Relaxed crystal structures

In2Si2O5 (Fm-3m), relaxed in r2SCAN:
{"group": "Fm-3m", "cell": {"a": 14.199}, "sites": [["In", "32f", 0.344, 0.344, 0.344], ["Si", "32f", 0.1101, 0.1101, 0.1101], ["O", "32f", 0.1756, 0.1756, 0.1756], ["O", "48h", 0, 0.1318, 0.1318]]}

In6RuSi2O8 (Fm-3m), relaxed in r2SCAN:
{"group": "Fm-3m", "cell": {"a": 10.022}, "sites": [["Ru", "4a", 0, 0, 0], ["In", "24e", 0.245, 0, 0], ["Si", "8c", 0.25, 0.25, 0.25], ["O", "32f", 0.3468, 0.3468, 0.3468]]}

ScIn2TaO6 (P312), relaxed in r2SCAN:
{"group": "P312", "cell": {"a": 5.344, "c": 6.808}, "sites": [["Sc", "1c", "1/3", "2/3", 0], ["Ta", "1e", "2/3", "1/3", 0], ["In", "2g", 0, 0, 0.2993], ["O", "6l", 0.3611, 0.0156, 0.1591]]}

InSiO3 (C2/c), relaxed in r2SCANh:
{"group": "C2/c", "cell": {"a": 10.09, "b": 9.534, "c": 5.417, "beta": 103.62}, "sites": [["In", "4e", 0, 0.3078, 0.25], ["In", "4e", 0, 0.888, 0.25], ["Si", "8f", 0.283, 0.0829, 0.2023], ["O", "8f", 0.1178, 0.0625, 0.1285], ["O", "8f", 0.3458, 0.2362, 0.2584], ["O", "8f", 0.3378, 0.0091, -0.032]]}

K7Sc2In7O16 (R3m), relaxed in r2SCAN:
{"group": "R3m", "cell": {"a": 6.576, "c": 37.307}, "sites": [["In", "3a", 0, 0, 0.0123], ["K", "3a", 0, 0, 0.5004], ["K", "9b", 0.4983, 0.5017, -0.0046], ["K", "9b", 0.4992, 0.5008, 0.4999], ["Sc", "3a", 0, 0, 0.2466], ["Sc", "3a", 0, 0, 0.7494], ["In", "9b", 0.5006, 0.4994, 0.2481], ["In", "9b", 0.5019, 0.4981, 0.7507], ["O", "3a", 0, 0, 0.1132], ["O", "3a", 0, 0, 0.3868], ["O", "3a", 0, 0, 0.6117], ["O", "3a", 0, 0, 0.8838], ["O", "9b", 0.5063, 0.4937, 0.1128], ["O", "9b", 0.5003, 0.4997, 0.3858], ["O", "9b", 0.5077, 0.4923, 0.6096], ["O", "9b", 0.4985, 0.5015, 0.883]]}

Rb12Sc3In11O26 (R3), relaxed in r2SCAN:
{"group": "R3", "cell": {"a": 11.969, "c": 19.484}, "sites": [["In", "3a", 0, 0, 0.038], ["Rb", "9b", 0.0754, 0.3008, -0.0077], ["Rb", "9b", 0.9229, 0.6977, -0.0074], ["Rb", "9b", 0.153, 0.6144, -0.0031], ["Rb", "9b", 0.8469, 0.3846, -0.0043], ["In", "3a", 0, 0, 0.4949], ["In", "9b", 0.0763, 0.3057, 0.493], ["Sc", "9b", 0.9255, 0.6948, 0.4959], ["In", "9b", 0.1546, 0.6163, 0.4946], ["In", "9b", 0.8504, 0.3855, 0.5014], ["O", "3a", 0, 0, 0.2235], ["O", "9b", 0.0834, 0.3108, 0.22], ["O", "9b", 0.9293, 0.6936, 0.2197], ["O", "9b", 0.1539, 0.6202, 0.2183], ["O", "9b", 0.8513, 0.3863, 0.2144], ["O", "3a", 0, 0, 0.7682], ["O", "9b", 0.0791, 0.3111, 0.7708], ["O", "9b", 0.9266, 0.6864, 0.7697], ["O", "9b", 0.383, 0.5437, 0.7731], ["O", "9b", 0.8497, 0.3893, 0.7708]]}

Rb5Sc5In8O21 (P1), relaxed in r2SCANh:
{"group": "P1", "cell": {"a": 9.613, "b": 9.611, "c": 7.448, "alpha": 89.97, "beta": 90.01, "gamma": 119.97}, "sites": [["In", "1a", 0.28, 0.005, 0.45], ["Rb", "1a", 0.2821, 0.3274, 0.6222], ["Rb", "1a", 0.6034, 0.0051, 0.619], ["Rb", "1a", -0.0422, 0.6837, 0.6189], ["Rb", "1a", 0.6138, 0.6724, 0.5825], ["Rb", "1a", -0.0522, 0.3385, 0.5954], ["In", "1a", 0.614, 0.0064, 0.1019], ["Sc", "1a", 0.2786, 0.0053, 0.0465], ["Sc", "1a", 0.2798, 0.3391, 0.1034], ["Sc", "1a", -0.0527, 0.6705, 0.1022], ["Sc", "1a", 0.6143, 0.6703, 0.0916], ["Sc", "1a", -0.0508, 0.3402, 0.1027], ["In", "1a", -0.0576, 0.0076, 0.3243], ["In", "1a", -0.0582, 0.0029, 0.8662], ["In", "1a", 0.2783, 0.6617, 0.3251], ["In", "1a", 0.281, 0.6681, 0.866], ["In", "1a", 0.6209, 0.3454, 0.3256], ["In", "1a", 0.6196, 0.346, 0.8667], ["O", "1a", -0.0862, 0.0003, 0.5957], ["O", "1a", 0.2799, 0.6357, 0.5963], ["O", "1a", 0.645, 0.378, 0.5965], ["O", "1a", 0.0761, 0.8988, 0.2479], ["O", "1a", 0.0708, 0.2478, 0.2619], ["O", "1a", 0.7048, 0.8795, 0.2549], ["O", "1a", 0.4043, 0.5505, 0.2522], ["O", "1a", 0.3839, 0.9042, 0.2513], ["O", "1a", 0.0389, 0.5531, 0.2605], ["O", "1a", 0.736, 0.2199, 0.2664], ["O", "1a", 0.7355, 0.5822, 0.2501], ["O", "1a", 0.3789, 0.2095, 0.249], ["O", "1a", 0.8327, 0.13, 0.9446], ["O", "1a", 0.8304, 0.7656, 0.9414], ["O", "1a", 0.1808, 0.1287, 0.9387], ["O", "1a", 0.1573, 0.7835, 0.937], ["O", "1a", 0.162, 0.4334, 0.9526], ["O", "1a", 0.5193, 0.7905, 0.936], ["O", "1a", 0.4919, 0.455, 0.9432], ["O", "1a", 0.5002, 0.1058, 0.9333], ["O", "1a", 0.8551, 0.4591, 0.9497]]}

Rb17Sc3In16Hf2O40 (Pm), relaxed in r2SCAN:
{"group": "Pm", "cell": {"a": 11.419, "b": 16.568, "c": 7.537, "beta": 120.24}, "sites": [["In", "1a", 0.045, 0, 0.115], ["Rb", "2c", -0.0013, 0.1967, -0.0077], ["Rb", "2c", -0.0031, 0.3981, -0.0034], ["Rb", "1a", 0.5035, 0, 0.0061], ["Rb", "2c", 0.4984, 0.3941, -0.0021], ["Rb", "2c", 0.2622, 0.1056, 0.0013], ["Rb", "2c", 0.2607, 0.2963, -0.0004], ["Rb", "1b", 0.2482, 0.5, -0.0052], ["Rb", "2c", 0.7433, 0.1018, 0.0002], ["Rb", "2c", 0.7345, 0.2948, -0.0034], ["Rb", "1b", 0.7466, 0.5, -0.0029], ["Hf", "1a", 0.004, 0, 0.5235], ["Hf", "1a", 0.5023, 0, 0.5018], ["In", "2c", -0.0004, 0.2046, 0.4968], ["In", "2c", -0.002, 0.4007, 0.4967], ["In", "2c", 0.4983, 0.2027, 0.4988], ["In", "2c", 0.4986, 0.4009, 0.4965], ["In", "2c", 0.258, 0.1048, 0.5179], ["Sc", "2c", 0.2508, 0.3025, 0.4982], ["In", "1b", 0.2478, 0.5, 0.4946], ["In", "2c", 0.7488, 0.1021, 0.5001], ["In", "2c", 0.7477, 0.3017, 0.4964], ["Sc", "1b", 0.7485, 0.5, 0.4982], ["O", "1a", 0.2766, 0, 0.3359], ["O", "2c", 0.2753, 0.2, 0.3306], ["O", "2c", 0.2712, 0.3974, 0.3211], ["O", "1a", 0.7865, 0, 0.341], ["O", "2c", 0.7799, 0.1985, 0.3328], ["O", "2c", 0.773, 0.4023, 0.3251], ["O", "2c", 0.0294, 0.0892, 0.3289], ["O", "2c", 0.0264, 0.2992, 0.3202], ["O", "1b", 0.0245, 0.5, 0.3243], ["O", "2c", 0.5217, 0.0939, 0.3321], ["O", "2c", 0.5267, 0.3003, 0.3299], ["O", "1b", 0.5283, 0.5, 0.323], ["O", "1a", 0.2193, 0, 0.6791], ["O", "2c", 0.2191, 0.2026, 0.6641], ["O", "2c", 0.2235, 0.3973, 0.6671], ["O", "1a", 0.7114, 0, 0.6642], ["O", "2c", 0.7221, 0.1985, 0.6718], ["O", "2c", 0.7247, 0.4027, 0.6714], ["O", "2c", 0.477, 0.0938, 0.6704], ["O", "2c", 0.4658, 0.301, 0.6642], ["O", "1b", 0.4707, 0.5, 0.6682], ["O", "2c", 0.9801, 0.0989, 0.6637], ["O", "2c", 0.9735, 0.3009, 0.6728], ["O", "1b", 0.9687, 0.5, 0.6698]]}

K15MgIn15SnO32 (Cm), relaxed in r2SCANh:
{"group": "Cm", "cell": {"a": 22.825, "b": 13.157, "c": 9.777, "beta": 141.21}, "sites": [["Sn", "2a", 0.0409, 0, 0.1151], ["K", "2a", 0.4988, 0, -0.0035], ["K", "4b", -0.0027, 0.2491, -0.0072], ["K", "2a", 0.2524, 0, 0.0096], ["K", "2a", 0.7496, 0, -0.0015], ["K", "4b", 0.2513, 0.251, 0.0043], ["K", "4b", 0.124, 0.1236, -0.0029], ["K", "4b", 0.1242, 0.3748, -0.0014], ["K", "4b", 0.3771, 0.1246, 0.0025], ["K", "4b", 0.375, 0.3752, -0.0054], ["Mg", "2a", 0.2603, 0, 0.5211], ["In", "2a", 0.7512, 0, 0.5015], ["In", "4b", 0.2511, 0.2486, 0.5004], ["In", "2a", -0.0015, 0, 0.4996], ["In", "2a", 0.5, 0, 0.5007], ["In", "4b", -0.001, 0.2505, 0.4979], ["In", "4b", 0.134, 0.1267, 0.5264], ["In", "4b", 0.1247, 0.3751, 0.4983], ["In", "4b", 0.3726, 0.1233, 0.4976], ["In", "4b", 0.3752, 0.3754, 0.502], ["O", "2a", 0.0277, 0, 0.3083], ["O", "2a", 0.5218, 0, 0.3152], ["O", "4b", 0.025, 0.2474, 0.3221], ["O", "2a", 0.2712, 0, 0.3178], ["O", "2a", 0.771, 0, 0.3127], ["O", "4b", 0.2696, 0.2493, 0.3105], ["O", "4b", 0.1432, 0.1134, 0.3144], ["O", "4b", 0.1458, 0.3723, 0.3134], ["O", "4b", 0.3966, 0.1249, 0.3145], ["O", "4b", 0.397, 0.3756, 0.3117], ["O", "2a", 0.2318, 0, 0.6959], ["O", "2a", 0.7278, 0, 0.6824], ["O", "4b", 0.2308, 0.2506, 0.6882], ["O", "2a", 0.4786, 0, 0.6854], ["O", "2a", 0.9767, 0, 0.6767], ["O", "4b", 0.4769, 0.25, 0.6808], ["O", "4b", 0.3507, 0.1247, 0.6813], ["O", "4b", 0.3499, 0.3729, 0.6765], ["O", "4b", 0.1026, 0.1226, 0.6847], ["O", "4b", 0.1036, 0.3744, 0.6847]]}

K15MgSc2In13SnO32 (Cm), relaxed in r2SCAN:
{"group": "Cm", "cell": {"a": 22.86, "b": 13.162, "c": 9.798, "beta": 141.18}, "sites": [["Sn", "2a", 0.0376, 0, 0.1063], ["K", "2a", 0.5027, 0, 0.004], ["K", "4b", -0.0019, 0.2484, -0.0057], ["K", "2a", 0.2496, 0, 0.0033], ["K", "2a", 0.7525, 0, 0.0045], ["K", "4b", 0.2507, 0.2511, 0.0035], ["K", "4b", 0.1217, 0.123, -0.0117], ["K", "4b", 0.1248, 0.3747, -0.0028], ["K", "4b", 0.3781, 0.1271, 0.008], ["K", "4b", 0.3755, 0.3763, 0.0005], ["In", "2a", 0.2608, 0, 0.525], ["In", "2a", 0.7509, 0, 0.5006], ["Sc", "4b", 0.252, 0.2544, 0.5004], ["Mg", "2a", -0.0021, 0, 0.5072], ["In", "2a", 0.5005, 0, 0.5006], ["In", "4b", -0.001, 0.2464, 0.4974], ["In", "4b", 0.131, 0.1271, 0.523], ["In", "4b", 0.125, 0.3744, 0.4979], ["In", "4b", 0.3745, 0.1261, 0.498], ["In", "4b", 0.3767, 0.377, 0.5012], ["O", "2a", 0.029, 0, 0.3042], ["O", "2a", 0.5217, 0, 0.3129], ["O", "4b", 0.024, 0.2481, 0.3178], ["O", "2a", 0.2727, 0, 0.3216], ["O", "2a", 0.7703, 0, 0.3141], ["O", "4b", 0.2685, 0.2486, 0.3137], ["O", "4b", 0.1424, 0.1142, 0.3098], ["O", "4b", 0.1467, 0.3704, 0.3124], ["O", "4b", 0.3964, 0.1252, 0.314], ["O", "4b", 0.3968, 0.3763, 0.313], ["O", "2a", 0.2334, 0, 0.6979], ["O", "2a", 0.7279, 0, 0.6806], ["O", "4b", 0.2312, 0.2493, 0.6826], ["O", "2a", 0.4781, 0, 0.6854], ["O", "2a", 0.9771, 0, 0.6768], ["O", "4b", 0.4776, 0.2497, 0.684], ["O", "4b", 0.3518, 0.1297, 0.6851], ["O", "4b", 0.3472, 0.3685, 0.6732], ["O", "4b", 0.1019, 0.121, 0.6829], ["O", "4b", 0.1036, 0.374, 0.6836]]}

K15MgIn15SnO32 (Cm), relaxed in r2SCAN:
{"group": "Cm", "cell": {"a": 22.905, "b": 13.204, "c": 9.805, "beta": 141.26}, "sites": [["Sn", "2a", 0.0401, 0, 0.1126], ["K", "2a", 0.4988, 0, -0.0037], ["K", "4b", -0.0026, 0.2492, -0.007], ["K", "2a", 0.2524, 0, 0.0092], ["K", "2a", 0.7497, 0, -0.0015], ["K", "4b", 0.2512, 0.2509, 0.004], ["K", "4b", 0.1242, 0.1236, -0.0027], ["K", "4b", 0.1243, 0.3748, -0.0014], ["K", "4b", 0.3771, 0.1246, 0.0023], ["K", "4b", 0.375, 0.3752, -0.0053], ["Mg", "2a", 0.2599, 0, 0.5197], ["In", "2a", 0.7513, 0, 0.5016], ["In", "4b", 0.2512, 0.2487, 0.5005], ["In", "2a", -0.0015, 0, 0.4996], ["In", "2a", 0.5, 0, 0.5005], ["In", "4b", -0.0009, 0.2506, 0.4978], ["In", "4b", 0.1338, 0.1266, 0.5254], ["In", "4b", 0.1248, 0.3751, 0.4982], ["In", "4b", 0.3727, 0.1233, 0.4976], ["In", "4b", 0.3753, 0.3754, 0.5021], ["O", "2a", 0.0271, 0, 0.3069], ["O", "2a", 0.5216, 0, 0.3143], ["O", "4b", 0.0247, 0.2475, 0.3211], ["O", "2a", 0.2709, 0, 0.3171], ["O", "2a", 0.7709, 0, 0.3121], ["O", "4b", 0.2695, 0.2494, 0.3098], ["O", "4b", 0.1429, 0.1134, 0.313], ["O", "4b", 0.1457, 0.3723, 0.3127], ["O", "4b", 0.3964, 0.125, 0.3137], ["O", "4b", 0.3968, 0.3756, 0.3111], ["O", "2a", 0.2318, 0, 0.6956], ["O", "2a", 0.7281, 0, 0.6831], ["O", "4b", 0.231, 0.2505, 0.6885], ["O", "2a", 0.4789, 0, 0.6861], ["O", "2a", 0.9772, 0, 0.6779], ["O", "4b", 0.4772, 0.2499, 0.6816], ["O", "4b", 0.3508, 0.1245, 0.6814], ["O", "4b", 0.3504, 0.373, 0.6777], ["O", "4b", 0.1029, 0.1226, 0.6852], ["O", "4b", 0.1039, 0.3744, 0.6853]]}
